Relaxed structures from a DFT study of interstitial He at the coherent twin boundary on (112) in Ta (Im-3m)

They can include metastable forms and reference structures, such as a clean host or a free molecule. Learned potentials proposed many of the starting structures, and made any amorphous part.

A guest at one site (HeTa156), relaxed in r2SCAN with the slip held:
157
Lattice="0 -9.348 0 8.5867 4.674 0 0 0 35.1495" pbc="T T T"
Ta 0.495 -7.009 0.639
Ta 3.355 -7.008 0.644
Ta 0.494 -2.335 0.635
Ta 3.359 -2.334 0.643
Ta 6.22 -2.335 0.643
Ta 6.217 2.339 0.637
Ta 2.409 -4.67 1.989
Ta 5.271 -4.673 1.992
Ta 8.136 -4.676 1.985
Ta 2.411 0.001 1.985
Ta 5.271 0.005 1.994
Ta 8.134 0.002 1.986
Ta 1.463 -7.012 3.335
Ta 1.459 -2.336 3.327
Ta 4.323 -2.335 3.338
Ta 7.185 -2.339 3.334
Ta 4.322 2.339 3.348
Ta 7.182 2.334 3.33
Ta 0.508 -4.669 4.678
Ta 3.367 -4.67 4.687
Ta 6.224 -4.681 4.689
Ta 0.501 -0.016 4.672
Ta 3.369 -0.001 4.685
Ta 6.23 0.006 4.69
Ta 2.409 -7.016 6.045
Ta 8.119 -2.357 5.993
Ta 2.404 -2.342 6.04
Ta 5.26 -2.336 6.042
Ta 8.123 2.328 6.04
Ta 5.268 2.34 6.053
Ta 1.464 -4.664 7.335
Ta 7.18 -4.672 7.341
Ta 1.456 -0.038 7.332
Ta 7.187 -0.003 7.342
Ta 4.316 -4.668 7.359
Ta 4.318 0.009 7.353
Ta 0.562 -7.108 8.575
Ta 3.44 -6.994 8.768
Ta 0.592 -2.35 8.766
Ta 3.472 -2.32 8.764
Ta 6.315 -2.324 8.75
Ta 6.311 2.342 8.761
He 0.628 -5.833 10.078
Ta 4.955 -4.656 10.112
Ta 7.768 -4.664 10.107
Ta 2.201 -4.562 10.118
Ta 2.015 0.002 10.114
Ta 4.839 0.019 10.129
Ta 7.606 0.112 10.133
Ta 0.018 -2.339 11.527
Ta 2.897 -2.313 11.543
Ta 5.752 -2.319 11.526
Ta 5.741 2.331 11.527
Ta 2.896 -7.024 11.55
Ta 8.57 -2.423 11.619
Ta 3.839 -4.677 12.845
Ta 3.831 -0.002 12.849
Ta 6.702 0.001 12.845
Ta 0.991 -4.669 12.865
Ta 6.697 -4.669 12.85
Ta 0.963 -0.015 12.854
Ta 1.938 -7.015 14.203
Ta 7.661 -2.35 14.221
Ta 1.936 -2.342 14.206
Ta 4.799 -2.342 14.196
Ta 4.801 2.338 14.193
Ta 7.659 2.334 14.194
Ta 0.033 -4.671 15.55
Ta 5.748 -4.679 15.548
Ta 2.891 -0.004 15.549
Ta 5.757 0.002 15.539
Ta 2.889 -4.677 15.553
Ta 0.026 -0.01 15.556
Ta 0.981 -7.015 16.896
Ta 3.842 -7.016 16.893
Ta 0.977 -2.34 16.902
Ta 3.84 -2.341 16.895
Ta 6.703 -2.342 16.896
Ta 6.702 2.332 16.894
Ta 1.924 -4.677 18.248
Ta 4.787 -4.678 18.242
Ta 7.65 -4.679 18.246
Ta 1.926 -0.005 18.246
Ta 4.789 -0.004 18.24
Ta 7.649 -0.003 18.245
Ta 0.009 -7.015 19.591
Ta 2.872 -7.017 19.591
Ta 0.008 -2.34 19.594
Ta 2.873 -2.341 19.593
Ta 5.734 -2.341 19.587
Ta 5.732 2.331 19.591
Ta 0.96 -4.678 20.941
Ta 3.822 -4.679 20.938
Ta 6.684 -4.678 20.938
Ta 0.96 -0.004 20.942
Ta 3.823 -0.003 20.939
Ta 6.685 -0.004 20.938
Ta 1.917 -7.015 22.286
Ta 1.917 -2.341 22.288
Ta 4.78 -2.341 22.285
Ta 7.642 -2.341 22.286
Ta 4.779 2.333 22.287
Ta 7.641 2.334 22.288
Ta 0.019 -4.677 23.639
Ta 2.882 -4.677 23.638
Ta 5.744 -4.677 23.639
Ta 0.019 -0.002 23.64
Ta 2.881 -0.003 23.638
Ta 5.743 -0.003 23.637
Ta 0.969 -7.012 24.944
Ta 3.83 -7.013 24.943
Ta 0.969 -2.339 24.943
Ta 3.831 -2.338 24.943
Ta 6.692 -2.338 24.943
Ta 6.693 2.335 24.944
Ta 1.824 -4.674 26.343
Ta 4.686 -4.674 26.344
Ta 7.548 -4.674 26.344
Ta 1.824 0 26.344
Ta 4.687 -0.001 26.343
Ta 7.549 0 26.344
Ta 0.394 -7.01 27.691
Ta 3.257 -7.01 27.689
Ta 0.394 -2.335 27.69
Ta 3.256 -2.336 27.69
Ta 6.119 -2.336 27.69
Ta 6.119 2.338 27.691
Ta 2.403 -4.672 29.09
Ta 5.264 -4.671 29.092
Ta 8.127 -4.672 29.09
Ta 2.402 0.003 29.091
Ta 5.265 0.002 29.091
Ta 8.126 0.002 29.09
Ta 1.453 -7.008 30.395
Ta 1.453 -2.334 30.395
Ta 4.315 -2.334 30.397
Ta 7.177 -2.334 30.396
Ta 4.315 2.34 30.396
Ta 7.178 2.34 30.396
Ta 0.489 -4.671 31.746
Ta 3.35 -4.67 31.748
Ta 6.213 -4.671 31.747
Ta 0.489 0.004 31.745
Ta 3.351 0.004 31.748
Ta 6.213 0.003 31.749
Ta 2.393 -7.007 33.094
Ta 2.394 -2.333 33.095
Ta 5.257 -2.334 33.096
Ta 8.118 -2.334 33.096
Ta 5.256 2.341 33.095
Ta 8.119 2.34 33.093
Ta 1.442 -4.67 34.441
Ta 4.305 -4.671 34.446
Ta 7.166 -4.672 34.442
Ta 1.442 0.003 34.438
Ta 4.305 0.005 34.445
Ta 7.167 0.003 34.445

A guest at one site (HeTa156), relaxed in r2SCAN with the slip held:
157
Lattice="0 -9.348 0 8.5867 4.674 0 0 0 35.1495" pbc="T T T"
Ta 0.495 -7.007 0.64
Ta 3.358 -7.009 0.647
Ta 0.497 -2.334 0.638
Ta 3.359 -2.334 0.644
Ta 6.22 -2.338 0.643
Ta 6.222 2.339 0.642
Ta 2.41 -4.669 1.993
Ta 5.267 -4.674 1.992
Ta 8.13 -4.675 1.984
Ta 2.404 0.004 1.991
Ta 5.269 0.003 1.988
Ta 8.136 0.002 1.991
Ta 1.448 -7.009 3.341
Ta 1.45 -2.334 3.336
Ta 4.313 -2.341 3.341
Ta 7.177 -2.342 3.334
Ta 4.313 2.342 3.343
Ta 7.177 2.335 3.337
Ta 0.497 -4.675 4.681
Ta 3.363 -4.671 4.705
Ta 6.214 -4.683 4.683
Ta 0.484 -0.004 4.681
Ta 3.345 0.008 4.685
Ta 6.203 0.001 4.667
Ta 8.105 -2.364 6.016
Ta 2.406 -2.321 6.038
Ta 5.256 -2.337 6.044
Ta 5.245 2.327 6.046
Ta 8.114 2.337 6.041
Ta 2.382 -7.008 6.052
Ta 1.548 -4.623 7.302
Ta 7.043 0.029 7.281
Ta 4.319 -4.671 7.369
Ta 7.148 -4.685 7.354
Ta 1.42 -0.017 7.356
Ta 4.27 0.001 7.36
He 8.575 -0.529 8.39
Ta 0.617 -7.157 8.771
Ta 3.459 -7.01 8.789
Ta 0.599 -2.316 8.775
Ta 3.453 -2.336 8.777
Ta 6.298 -2.349 8.771
Ta 6.318 2.319 8.772
Ta 4.899 -4.674 10.121
Ta 7.739 -4.681 10.113
Ta 2.021 -0.012 10.138
Ta 4.868 -0.003 10.133
Ta 2.071 -4.666 10.157
Ta 7.683 0.049 10.235
Ta 0.011 -7.004 11.515
Ta 2.873 -7.02 11.54
Ta 0.012 -2.325 11.54
Ta 2.877 -2.333 11.54
Ta 5.739 -2.331 11.538
Ta 5.736 2.331 11.541
Ta 0.973 -4.67 12.839
Ta 3.833 -4.674 12.832
Ta 6.686 -4.671 12.839
Ta 0.956 0.005 12.843
Ta 3.817 0.001 12.845
Ta 6.68 0.005 12.866
Ta 1.928 -7.012 14.193
Ta 1.929 -2.334 14.198
Ta 4.791 -2.343 14.195
Ta 7.658 -2.342 14.191
Ta 4.787 2.34 14.197
Ta 7.653 2.344 14.196
Ta 0.029 -4.675 15.542
Ta 2.886 -4.676 15.54
Ta 5.745 -4.674 15.547
Ta 0.022 -0.001 15.548
Ta 2.886 -0.002 15.548
Ta 5.751 0 15.543
Ta 0.976 -7.013 16.889
Ta 3.838 -7.013 16.895
Ta 0.977 -2.338 16.893
Ta 3.839 -2.34 16.894
Ta 6.701 -2.338 16.89
Ta 6.701 2.337 16.892
Ta 1.925 -4.676 18.238
Ta 4.786 -4.676 18.243
Ta 7.649 -4.675 18.242
Ta 1.927 -0.001 18.238
Ta 4.789 -0.002 18.24
Ta 7.65 -0.001 18.239
Ta 0.013 -7.013 19.589
Ta 2.876 -7.013 19.588
Ta 0.013 -2.338 19.589
Ta 2.876 -2.34 19.588
Ta 5.738 -2.339 19.587
Ta 5.738 2.335 19.589
Ta 0.967 -4.676 20.936
Ta 3.829 -4.676 20.937
Ta 6.691 -4.676 20.937
Ta 0.967 -0.002 20.936
Ta 3.829 -0.002 20.937
Ta 6.692 -0.002 20.934
Ta 1.926 -7.013 22.284
Ta 1.926 -2.338 22.284
Ta 4.787 -2.339 22.285
Ta 7.65 -2.338 22.284
Ta 4.788 2.335 22.285
Ta 7.65 2.335 22.284
Ta 0.029 -4.675 23.636
Ta 2.891 -4.675 23.637
Ta 5.753 -4.675 23.637
Ta 0.029 -0.001 23.636
Ta 2.891 -0.001 23.636
Ta 5.754 -0.001 23.637
Ta 0.979 -7.012 24.941
Ta 3.842 -7.012 24.941
Ta 0.979 -2.338 24.941
Ta 3.842 -2.337 24.941
Ta 6.703 -2.338 24.941
Ta 6.703 2.337 24.941
Ta 1.834 -4.674 26.343
Ta 4.697 -4.674 26.343
Ta 7.559 -4.674 26.343
Ta 1.835 0 26.343
Ta 4.698 0 26.344
Ta 7.559 0 26.341
Ta 0.406 -7.01 27.689
Ta 3.269 -7.01 27.689
Ta 0.407 -2.335 27.689
Ta 3.269 -2.336 27.691
Ta 6.131 -2.336 27.69
Ta 6.131 2.338 27.69
Ta 2.415 -4.672 29.089
Ta 5.277 -4.672 29.09
Ta 8.14 -4.672 29.09
Ta 2.415 0.002 29.09
Ta 5.277 0.002 29.092
Ta 8.14 0.002 29.089
Ta 1.465 -7.008 30.395
Ta 1.464 -2.334 30.395
Ta 4.327 -2.334 30.397
Ta 7.188 -2.334 30.395
Ta 4.327 2.34 30.395
Ta 7.188 2.34 30.394
Ta 0.499 -4.671 31.747
Ta 3.361 -4.671 31.748
Ta 6.223 -4.672 31.747
Ta 0.498 0.004 31.746
Ta 3.362 0.004 31.749
Ta 6.224 0.003 31.747
Ta 2.402 -7.007 33.097
Ta 2.402 -2.333 33.096
Ta 5.264 -2.334 33.097
Ta 8.126 -2.333 33.095
Ta 5.264 2.339 33.096
Ta 8.126 2.34 33.093
Ta 1.447 -4.67 34.443
Ta 4.308 -4.672 34.445
Ta 7.169 -4.672 34.44
Ta 1.447 0.004 34.442
Ta 4.308 0.004 34.446
Ta 7.17 0.002 34.445

A guest at one site (HeTa156), relaxed in r2SCAN with the slip held:
157
Lattice="0 -9.348 0 8.5867 4.674 0 0 0 35.1495" pbc="T T T"
Ta 0.503 -7.009 0.635
Ta 3.362 -7.008 0.646
Ta 0.498 -2.335 0.633
Ta 3.361 -2.337 0.639
Ta 6.222 -2.333 0.639
Ta 6.223 2.341 0.642
Ta 2.412 -4.672 1.986
Ta 5.276 -4.677 1.994
Ta 8.14 -4.677 1.983
Ta 2.412 -0.004 1.984
Ta 5.27 0.003 1.992
Ta 8.134 0.01 1.974
Ta 1.458 -7.011 3.326
Ta 1.455 -2.339 3.331
Ta 4.317 -2.337 3.341
Ta 7.177 -2.327 3.31
Ta 4.321 2.335 3.34
Ta 7.178 2.342 3.342
Ta 0.496 -4.658 4.67
Ta 3.364 -4.682 4.687
Ta 6.223 -4.679 4.686
Ta 0.509 -0.01 4.666
Ta 3.365 -0.005 4.689
Ta 6.223 0.001 4.684
Ta 8.089 -2.25 5.916
Ta 2.407 -7.014 6.024
Ta 2.409 -2.364 6.038
Ta 5.263 -2.345 6.054
Ta 5.244 2.338 6.051
Ta 8.112 2.331 6.051
Ta 7.031 -4.777 7.368
Ta 1.422 -4.682 7.368
Ta 4.263 -4.685 7.375
Ta 1.546 -0.104 7.354
Ta 4.313 -0.015 7.366
Ta 7.148 -0.005 7.367
He 8.579 -3.453 7.454
Ta 3.431 -7.017 8.775
Ta 0.558 -2.339 8.781
Ta 3.426 -2.333 8.767
Ta 6.263 -2.329 8.799
Ta 6.276 2.325 8.787
Ta 0.607 -6.908 8.908
Ta 2.013 -4.651 10.146
Ta 4.869 -4.683 10.128
Ta 1.997 0.008 10.131
Ta 4.861 -0.003 10.133
Ta 7.723 0.008 10.142
Ta 7.72 -4.677 10.152
Ta 2.86 -7.001 11.529
Ta 0.002 -2.335 11.537
Ta 2.861 -2.328 11.535
Ta 5.72 -2.341 11.541
Ta 5.728 2.335 11.546
Ta 0 -7.005 11.568
Ta 3.817 -4.674 12.843
Ta 0.959 -0.003 12.84
Ta 3.818 0.001 12.838
Ta 6.678 0 12.849
Ta 0.959 -4.666 12.853
Ta 6.677 -4.679 12.85
Ta 1.926 -7.01 14.195
Ta 1.924 -2.337 14.198
Ta 4.786 -2.336 14.195
Ta 7.649 -2.336 14.201
Ta 4.784 2.335 14.194
Ta 7.647 2.337 14.199
Ta 2.885 -4.673 15.547
Ta 5.745 -4.677 15.543
Ta 0.022 -0.001 15.546
Ta 2.884 -0.002 15.542
Ta 5.746 0 15.547
Ta 0.023 -4.671 15.55
Ta 0.978 -7.012 16.893
Ta 3.84 -7.013 16.892
Ta 0.979 -2.336 16.895
Ta 3.841 -2.337 16.892
Ta 6.703 -2.339 16.894
Ta 6.703 2.336 16.895
Ta 1.929 -4.675 18.241
Ta 4.791 -4.676 18.239
Ta 7.654 -4.676 18.241
Ta 1.929 -0.001 18.24
Ta 4.791 -0.002 18.241
Ta 7.653 -0.001 18.243
Ta 0.017 -7.012 19.589
Ta 2.879 -7.012 19.588
Ta 0.017 -2.338 19.59
Ta 2.88 -2.338 19.589
Ta 5.742 -2.339 19.589
Ta 5.741 2.335 19.59
Ta 0.973 -4.675 20.937
Ta 3.835 -4.675 20.936
Ta 6.697 -4.676 20.936
Ta 0.973 -0.002 20.937
Ta 3.835 -0.001 20.937
Ta 6.698 -0.001 20.937
Ta 1.932 -7.012 22.284
Ta 1.933 -2.338 22.284
Ta 4.795 -2.338 22.284
Ta 7.656 -2.339 22.284
Ta 4.794 2.336 22.284
Ta 7.657 2.336 22.284
Ta 0.035 -4.675 23.636
Ta 2.898 -4.675 23.636
Ta 5.76 -4.675 23.636
Ta 0.036 -0.001 23.636
Ta 2.898 -0.001 23.636
Ta 5.76 -0.001 23.636
Ta 0.986 -7.011 24.941
Ta 3.848 -7.011 24.941
Ta 0.987 -2.337 24.941
Ta 3.849 -2.338 24.941
Ta 6.71 -2.337 24.941
Ta 6.711 2.337 24.941
Ta 1.842 -4.674 26.341
Ta 4.704 -4.673 26.342
Ta 7.566 -4.673 26.34
Ta 1.842 0 26.341
Ta 4.704 0.001 26.341
Ta 7.566 0.001 26.341
Ta 0.409 -7.01 27.687
Ta 3.271 -7.01 27.688
Ta 0.41 -2.335 27.687
Ta 3.272 -2.336 27.689
Ta 6.134 -2.335 27.688
Ta 6.134 2.339 27.688
Ta 2.415 -4.672 29.088
Ta 5.277 -4.671 29.09
Ta 8.139 -4.672 29.087
Ta 2.415 0.002 29.088
Ta 5.278 0.003 29.088
Ta 8.139 0.002 29.087
Ta 1.465 -7.009 30.392
Ta 1.465 -2.334 30.391
Ta 4.328 -2.334 30.394
Ta 7.19 -2.334 30.394
Ta 4.327 2.339 30.393
Ta 7.189 2.34 30.391
Ta 0.5 -4.671 31.741
Ta 3.363 -4.672 31.746
Ta 6.226 -4.671 31.746
Ta 0.5 0.003 31.743
Ta 3.363 0.003 31.746
Ta 6.224 0.004 31.745
Ta 2.404 -7.008 33.094
Ta 2.405 -2.335 33.09
Ta 5.266 -2.334 33.094
Ta 8.128 -2.334 33.092
Ta 5.264 2.341 33.093
Ta 8.127 2.34 33.089
Ta 1.449 -4.67 34.435
Ta 4.31 -4.671 34.443
Ta 7.172 -4.672 34.441
Ta 1.448 0 34.437
Ta 4.31 0.002 34.443
Ta 7.172 0.006 34.438

A guest at one site (HeTa156), relaxed in r2SCAN with the slip held:
157
Lattice="0 -9.348 0 8.5867 4.674 0 0 0 35.1495" pbc="T T T"
Ta 0.494 -6.997 0.609
Ta 3.358 -7.003 0.639
Ta 0.488 -2.331 0.635
Ta 3.356 -2.33 0.64
Ta 6.215 -2.331 0.641
Ta 6.22 2.339 0.641
Ta 2.414 -4.655 1.968
Ta 5.277 -4.675 1.997
Ta 8.127 -4.671 1.988
Ta 2.41 -0.004 1.993
Ta 5.261 0.006 1.993
Ta 8.122 0.005 1.985
Ta 1.484 -6.955 3.191
Ta 1.452 -2.368 3.343
Ta 4.316 -2.342 3.348
Ta 7.147 -2.327 3.322
Ta 4.317 2.329 3.347
Ta 7.174 2.333 3.344
Ta 0.483 -4.67 4.691
Ta 3.362 -4.684 4.704
Ta 6.214 -4.675 4.695
Ta 0.462 -0.172 4.678
Ta 3.375 -0.028 4.707
Ta 6.208 -0.004 4.694
He 0.937 -7.624 5.013
Ta 2.507 -6.989 6.148
Ta 2.392 -2.362 6.066
Ta 5.232 -2.337 6.067
Ta 7.991 -2.288 6.135
Ta 5.267 2.334 6.067
Ta 8.112 2.304 6.06
Ta 1.443 -4.685 7.377
Ta 4.307 -4.681 7.382
Ta 7.169 -4.678 7.376
Ta 1.448 -0.028 7.397
Ta 4.292 -0.01 7.385
Ta 7.142 0.008 7.389
Ta 0.574 -7.017 8.786
Ta 3.458 -7.013 8.801
Ta 0.59 -2.349 8.783
Ta 3.448 -2.348 8.793
Ta 6.306 -2.334 8.776
Ta 6.321 2.338 8.789
Ta 2.022 -4.681 10.127
Ta 4.886 -4.675 10.137
Ta 7.748 -4.679 10.129
Ta 2.023 -0.009 10.134
Ta 4.886 -0.008 10.136
Ta 7.75 -0.002 10.137
Ta 0.012 -7.015 11.536
Ta 2.872 -7.014 11.541
Ta 0.012 -2.341 11.536
Ta 2.874 -2.345 11.538
Ta 5.735 -2.342 11.536
Ta 5.737 2.333 11.534
Ta 0.961 -4.676 12.84
Ta 3.825 -4.677 12.844
Ta 6.685 -4.679 12.839
Ta 0.96 -0.005 12.84
Ta 3.822 -0.003 12.841
Ta 6.684 -0.002 12.841
Ta 1.926 -7.013 14.193
Ta 1.925 -2.339 14.194
Ta 4.788 -2.339 14.193
Ta 7.65 -2.339 14.191
Ta 4.789 2.336 14.194
Ta 7.651 2.334 14.192
Ta 0.021 -4.675 15.541
Ta 2.884 -4.675 15.542
Ta 5.746 -4.675 15.541
Ta 0.022 -0.002 15.54
Ta 2.883 -0.001 15.541
Ta 5.746 -0.001 15.541
Ta 0.976 -7.011 16.888
Ta 3.838 -7.011 16.889
Ta 0.976 -2.337 16.889
Ta 3.839 -2.337 16.889
Ta 6.702 -2.337 16.888
Ta 6.701 2.337 16.888
Ta 1.925 -4.674 18.237
Ta 4.787 -4.674 18.237
Ta 7.65 -4.674 18.235
Ta 1.925 0.001 18.236
Ta 4.787 0.001 18.236
Ta 7.65 0 18.236
Ta 0.012 -7.01 19.584
Ta 2.874 -7.01 19.585
Ta 0.012 -2.336 19.585
Ta 2.874 -2.336 19.585
Ta 5.736 -2.336 19.584
Ta 5.736 2.338 19.585
Ta 0.967 -4.672 20.932
Ta 3.83 -4.672 20.932
Ta 6.692 -4.672 20.931
Ta 0.967 0.002 20.932
Ta 3.83 0.002 20.932
Ta 6.692 0.002 20.932
Ta 1.926 -7.009 22.28
Ta 1.926 -2.335 22.28
Ta 4.789 -2.334 22.28
Ta 7.651 -2.335 22.28
Ta 4.788 2.339 22.28
Ta 7.65 2.339 22.28
Ta 0.03 -4.671 23.632
Ta 2.892 -4.671 23.632
Ta 5.754 -4.671 23.632
Ta 0.029 0.003 23.632
Ta 2.892 0.003 23.632
Ta 5.754 0.003 23.632
Ta 0.98 -7.007 24.937
Ta 3.842 -7.007 24.937
Ta 0.981 -2.333 24.936
Ta 3.843 -2.333 24.937
Ta 6.704 -2.333 24.937
Ta 6.705 2.341 24.937
Ta 1.836 -4.67 26.337
Ta 4.699 -4.67 26.338
Ta 7.561 -4.669 26.338
Ta 1.837 0.004 26.337
Ta 4.7 0.004 26.338
Ta 7.561 0.004 26.337
Ta 0.407 -7.006 27.685
Ta 3.269 -7.006 27.684
Ta 0.407 -2.332 27.682
Ta 3.271 -2.332 27.684
Ta 6.132 -2.332 27.685
Ta 6.13 2.342 27.684
Ta 2.415 -4.668 29.082
Ta 5.277 -4.669 29.086
Ta 8.139 -4.669 29.085
Ta 2.414 0.005 29.083
Ta 5.277 0.005 29.086
Ta 8.139 0.006 29.083
Ta 1.466 -7.005 30.389
Ta 1.464 -2.331 30.386
Ta 4.329 -2.332 30.39
Ta 7.19 -2.332 30.391
Ta 4.328 2.342 30.391
Ta 7.188 2.343 30.389
Ta 0.5 -4.667 31.737
Ta 3.364 -4.668 31.739
Ta 6.224 -4.669 31.746
Ta 0.499 0.005 31.74
Ta 3.362 0.003 31.741
Ta 6.223 0.005 31.743
Ta 2.405 -7.005 33.088
Ta 2.402 -2.331 33.087
Ta 5.263 -2.331 33.092
Ta 8.126 -2.331 33.088
Ta 5.265 2.341 33.097
Ta 8.127 2.343 33.087
Ta 1.447 -4.661 34.424
Ta 4.311 -4.668 34.44
Ta 7.173 -4.674 34.444
Ta 1.448 0.003 34.437
Ta 4.306 0.003 34.441
Ta 7.166 0.009 34.438

A guest at one site (HeTa156), relaxed in r2SCAN with the slip held:
157
Lattice="0 -9.348 0 8.5867 4.674 0 0 0 35.1495" pbc="T T T"
Ta 0.47 -6.922 0.524
Ta 3.383 -7.01 0.624
Ta 3.387 -2.361 0.638
Ta 0.499 -2.339 0.648
Ta 6.238 -2.348 0.648
Ta 6.223 2.338 0.654
He 0.995 -8.21 2.005
Ta 7.997 -4.782 2.017
Ta 2.408 -4.68 2.008
Ta 5.24 -4.692 2.011
Ta 2.547 -0.111 1.991
Ta 5.3 -0.02 1.997
Ta 8.13 -0.004 2.003
Ta 1.447 -2.34 3.363
Ta 4.31 -2.337 3.358
Ta 7.152 -2.339 3.383
Ta 4.298 2.327 3.36
Ta 7.149 2.316 3.371
Ta 1.473 -6.919 3.488
Ta 0.485 -4.655 4.737
Ta 3.345 -4.674 4.725
Ta 6.201 -4.676 4.723
Ta 0.471 -0.008 4.746
Ta 3.344 -0.005 4.72
Ta 6.203 -0.004 4.72
Ta 2.381 -7.002 6.098
Ta 2.381 -2.332 6.071
Ta 5.236 -2.337 6.07
Ta 8.099 -2.334 6.083
Ta 5.239 2.339 6.072
Ta 8.103 2.338 6.08
Ta 1.429 -4.666 7.393
Ta 4.294 -4.669 7.379
Ta 7.153 -4.676 7.387
Ta 1.426 -0.004 7.388
Ta 4.289 -0.002 7.375
Ta 7.152 0.002 7.384
Ta 0.568 -7.01 8.785
Ta 3.433 -7.007 8.78
Ta 0.572 -2.335 8.787
Ta 3.437 -2.333 8.781
Ta 6.296 -2.335 8.777
Ta 6.296 2.338 8.783
Ta 2.01 -4.672 10.134
Ta 4.872 -4.672 10.128
Ta 7.733 -4.675 10.132
Ta 2.008 0 10.132
Ta 4.871 0.001 10.126
Ta 7.734 0.001 10.131
Ta 0.007 -7.011 11.533
Ta 2.868 -7.011 11.531
Ta 0.006 -2.338 11.534
Ta 2.868 -2.335 11.531
Ta 5.73 -2.337 11.53
Ta 5.73 2.337 11.53
Ta 0.957 -4.674 12.838
Ta 3.819 -4.673 12.836
Ta 6.681 -4.675 12.836
Ta 0.957 -0.001 12.837
Ta 3.819 0 12.834
Ta 6.681 0 12.835
Ta 1.924 -7.011 14.188
Ta 1.924 -2.337 14.189
Ta 4.786 -2.337 14.188
Ta 7.648 -2.338 14.188
Ta 4.786 2.336 14.187
Ta 7.648 2.336 14.189
Ta 0.021 -4.675 15.537
Ta 2.884 -4.675 15.536
Ta 5.746 -4.675 15.536
Ta 0.021 -0.001 15.537
Ta 2.884 -0.001 15.536
Ta 5.746 -0.001 15.536
Ta 0.978 -7.012 16.883
Ta 3.84 -7.012 16.883
Ta 0.977 -2.338 16.884
Ta 3.839 -2.338 16.883
Ta 6.702 -2.338 16.883
Ta 6.702 2.336 16.883
Ta 1.927 -4.675 18.232
Ta 4.79 -4.675 18.231
Ta 7.652 -4.675 18.232
Ta 1.927 -0.001 18.232
Ta 4.789 -0.001 18.231
Ta 7.651 -0.001 18.232
Ta 0.015 -7.012 19.58
Ta 2.877 -7.012 19.58
Ta 0.015 -2.338 19.58
Ta 2.877 -2.338 19.58
Ta 5.739 -2.338 19.58
Ta 5.739 2.336 19.58
Ta 0.971 -4.675 20.927
Ta 3.833 -4.674 20.927
Ta 6.695 -4.674 20.928
Ta 0.97 0 20.927
Ta 3.833 -0.001 20.927
Ta 6.695 -0.001 20.927
Ta 1.93 -7.011 22.275
Ta 1.93 -2.337 22.275
Ta 4.792 -2.337 22.275
Ta 7.654 -2.337 22.276
Ta 4.792 2.337 22.275
Ta 7.654 2.337 22.275
Ta 0.034 -4.673 23.627
Ta 2.896 -4.674 23.626
Ta 5.758 -4.674 23.627
Ta 0.033 0 23.627
Ta 2.896 0.001 23.627
Ta 5.758 0 23.627
Ta 0.984 -7.01 24.932
Ta 3.846 -7.01 24.932
Ta 0.985 -2.336 24.93
Ta 3.847 -2.336 24.931
Ta 6.709 -2.336 24.933
Ta 6.709 2.338 24.933
Ta 1.84 -4.672 26.331
Ta 4.703 -4.673 26.334
Ta 7.566 -4.673 26.335
Ta 1.842 0.001 26.332
Ta 4.703 0.003 26.334
Ta 7.565 0.002 26.333
Ta 0.413 -7.009 27.68
Ta 3.273 -7.007 27.681
Ta 0.411 -2.334 27.677
Ta 3.275 -2.335 27.678
Ta 6.137 -2.334 27.682
Ta 6.133 2.341 27.68
Ta 2.42 -4.669 29.076
Ta 5.282 -4.67 29.082
Ta 8.145 -4.672 29.08
Ta 2.421 0.001 29.077
Ta 5.282 0.002 29.083
Ta 8.144 0.005 29.079
Ta 1.473 -7.007 30.383
Ta 1.469 -2.334 30.381
Ta 4.332 -2.334 30.385
Ta 7.194 -2.333 30.386
Ta 4.333 2.343 30.39
Ta 7.193 2.343 30.388
Ta 0.504 -4.663 31.73
Ta 3.368 -4.67 31.736
Ta 6.231 -4.675 31.746
Ta 0.509 -0.001 31.733
Ta 3.369 0 31.734
Ta 6.227 0.006 31.741
Ta 2.414 -7.008 33.08
Ta 2.409 -2.338 33.081
Ta 5.272 -2.334 33.092
Ta 8.131 -2.326 33.063
Ta 5.277 2.339 33.091
Ta 8.132 2.345 33.092
Ta 1.451 -4.653 34.425
Ta 4.32 -4.676 34.439
Ta 7.182 -4.676 34.443
Ta 1.471 -0.011 34.41
Ta 4.325 0.002 34.436
Ta 7.18 0 34.433
